Relaxed structures: Pm-3m HoTl(110) on Fd-3m La2Zr2O7(110)

4 cells of HoTl(110) on 1 of La2Zr2O7(110), with [001] along [1-10]; the film is strained by +2.2% and +2.2% in the plane and −2.1% along its normal. The learned potential PET-MAD placed the film on the substrate, for up to three pairs of terminations. DFT then relaxed up to 6 Å on each side of the interface, with the rest of the substrate held and the rest of the film rigid, and the same atoms of each slab alone.

The interface (20 Ho, 20 La, 70 O, 20 Tl and 20 Zr atoms), relaxed in r2SCAN+rVV10:
150
Lattice="7.6252 0 0 0 10.7837 0 0 0 46.08" pbc="T T F"
O 1.7 8.136 6.94
O 5.925 8.134 6.946
La 3.809 9.623 7.169
Zr 0 9.255 7.266
O 1.493 0.008 7.493
O 6.132 0.007 7.492
O 3.814 0.68 8.814
La 1.927 6.744 8.946
La 5.697 6.744 8.941
O 0 2.134 9.034
O 3.813 5.228 9.024
O 3.81 8.34 8.98
Zr 1.81 1.202 9.109
Zr 5.815 1.199 9.108
O 0 5.549 9.092
O 0.003 8.571 9.099
O 2.254 2.711 10.485
O 5.368 2.712 10.481
O 1.597 10.747 10.632
O 6.027 10.748 10.633
Zr 3.811 4.118 10.792
La 7.624 4.053 10.786
La 3.812 9.314 11.021
Zr 0 9.361 11.012
O 2.242 5.39 11.296
O 5.381 5.387 11.301
O 1.597 8.108 11.274
O 6.028 8.105 11.269
O 3.813 0 12.831
La 1.906 1.348 12.831
La 5.719 1.348 12.831
O 0 2.696 12.831
O 3.813 3.158 12.831
O 0 5.854 12.831
Zr 1.906 6.74 12.831
Zr 5.719 6.74 12.831
O 3.813 7.626 12.831
O 0 10.322 12.831
O 2.233 5.392 14.411
O 5.392 5.392 14.411
O 1.579 8.088 14.411
O 6.046 8.088 14.411
La 0 4.044 14.737
Zr 3.813 4.044 14.737
Zr 0 9.436 14.737
La 3.813 9.436 14.737
O 1.579 0 15.064
O 6.046 0 15.064
O 2.233 2.696 15.064
O 5.392 2.696 15.064
O 3.813 0.462 16.644
Zr 1.906 1.348 16.644
Zr 5.719 1.348 16.644
O 0 2.234 16.644
O 3.813 4.93 16.644
O 0 5.392 16.644
La 1.906 6.74 16.644
La 5.719 6.74 16.644
O 3.813 8.088 16.644
O 0 8.55 16.644
O 1.579 0 18.223
O 6.046 0 18.223
O 2.233 2.696 18.223
O 5.392 2.696 18.223
La 0 4.044 18.55
Zr 3.813 4.044 18.55
Zr 0 9.436 18.55
La 3.813 9.436 18.55
O 2.233 5.392 18.877
O 5.392 5.392 18.877
O 1.579 8.088 18.877
O 6.046 8.088 18.877
O 3.813 0 20.456
La 1.906 1.348 20.456
La 5.719 1.348 20.456
O 0 2.696 20.456
O 3.813 3.158 20.456
O 0 5.854 20.456
Zr 1.906 6.74 20.456
Zr 5.719 6.74 20.456
O 3.813 7.626 20.456
O 0 10.322 20.456
O 2.255 5.34 21.985
O 5.366 5.339 21.986
O 1.492 8.032 22.148
O 6.137 8.036 22.138
La 3.818 9.343 22.302
Zr 0 9.458 22.28
Zr 3.812 4.018 22.43
O 1.748 10.738 22.435
O 5.88 10.741 22.435
La 7.621 4.057 22.45
O 2.241 2.635 22.793
O 5.383 2.637 22.797
Zr 1.737 1.119 24.072
Zr 5.89 1.12 24.075
O 7.621 5.63 24.087
O 3.813 0.443 24.207
O 0 2.19 24.161
O 3.806 5.034 24.236
O 0 10.261 24.238
O 3.819 8.111 24.26
La 2.027 6.526 24.355
La 5.589 6.509 24.395
La 3.813 9.682 25.998
O 1.713 0.51 26.124
O 5.914 0.51 26.125
O 1.541 8.304 26.244
Zr -0.001 9.702 26.237
O 6.081 8.307 26.253
Ho 1.877 1.591 28.005
Ho 5.747 1.588 28.008
Tl 3.818 4.578 27.998
Tl 7.615 4.588 28.131
Ho 1.854 7.338 28.202
Ho 5.769 7.347 28.218
Tl 3.813 9.939 29.088
Tl 0.006 9.954 29.079
Tl 3.809 1.696 31
Ho 1.93 4.289 30.988
Ho 5.695 4.281 30.999
Tl 0.004 1.673 31.076
Tl 0 6.894 31.105
Tl 3.813 6.937 31.077
Ho 1.905 9.694 31.388
Ho 5.723 9.702 31.387
Ho 1.908 1.666 33.77
Ho 5.72 1.666 33.77
Tl 0.001 4.362 33.77
Tl 3.814 4.362 33.77
Ho 1.908 7.058 33.77
Ho 5.72 7.058 33.77
Tl 0.001 9.754 33.77
Tl 3.814 9.754 33.77
Tl 3.81 1.673 36.379
Tl 7.623 1.673 36.379
Ho 1.907 4.366 36.384
Ho 5.719 4.366 36.384
Tl 3.81 7.065 36.379
Tl 7.623 7.065 36.379
Ho 1.907 9.758 36.384
Ho 5.719 9.758 36.384
Ho 1.9 1.673 39.004
Ho 5.713 1.673 39.004
Ho 1.9 7.065 39.004
Ho 5.713 7.065 39.004
Tl 3.807 4.368 39.132
Tl 7.62 4.368 39.132
Tl 3.807 9.76 39.132
Tl 7.62 9.76 39.132

The strained slab of Pm-3m HoTl(110) alone (20 Ho and 20 Tl atoms), relaxed in r2SCAN+rVV10:
40
Lattice="7.6252 0 0 0 10.7837 0 0 0 24" pbc="T T F"
Tl 0.029 4.706 6.675
Tl 3.781 4.706 6.674
Tl 3.841 10.098 6.676
Tl 7.594 10.098 6.676
Ho 1.904 1.913 6.779
Ho 5.717 1.945 6.765
Ho 1.905 7.337 6.767
Ho 5.717 7.303 6.778
Tl 3.812 1.639 9.386
Tl 7.624 1.64 9.386
Ho 1.903 4.342 9.428
Ho 5.715 4.339 9.434
Tl -0.001 7.03 9.386
Tl 3.812 7.031 9.386
Ho 1.903 9.731 9.435
Ho 5.716 9.733 9.427
Ho 1.905 1.604 12.007
Ho 5.718 1.604 12.007
Tl 3.811 4.3 12.007
Tl 7.624 4.3 12.007
Ho 1.905 6.996 12.007
Ho 5.718 6.996 12.007
Tl 3.811 9.691 12.007
Tl 7.624 9.691 12.007
Tl 3.808 1.61 14.615
Tl 7.62 1.61 14.615
Ho 1.904 4.303 14.621
Ho 5.717 4.303 14.621
Tl 3.808 7.002 14.615
Tl 7.62 7.002 14.615
Ho 1.904 9.695 14.621
Ho 5.717 9.695 14.621
Ho 1.897 1.61 17.241
Ho 5.71 1.61 17.241
Ho 1.897 7.002 17.241
Ho 5.71 7.002 17.241
Tl 3.805 4.305 17.369
Tl 7.617 4.305 17.369
Tl 3.805 9.697 17.369
Tl 7.617 9.697 17.369
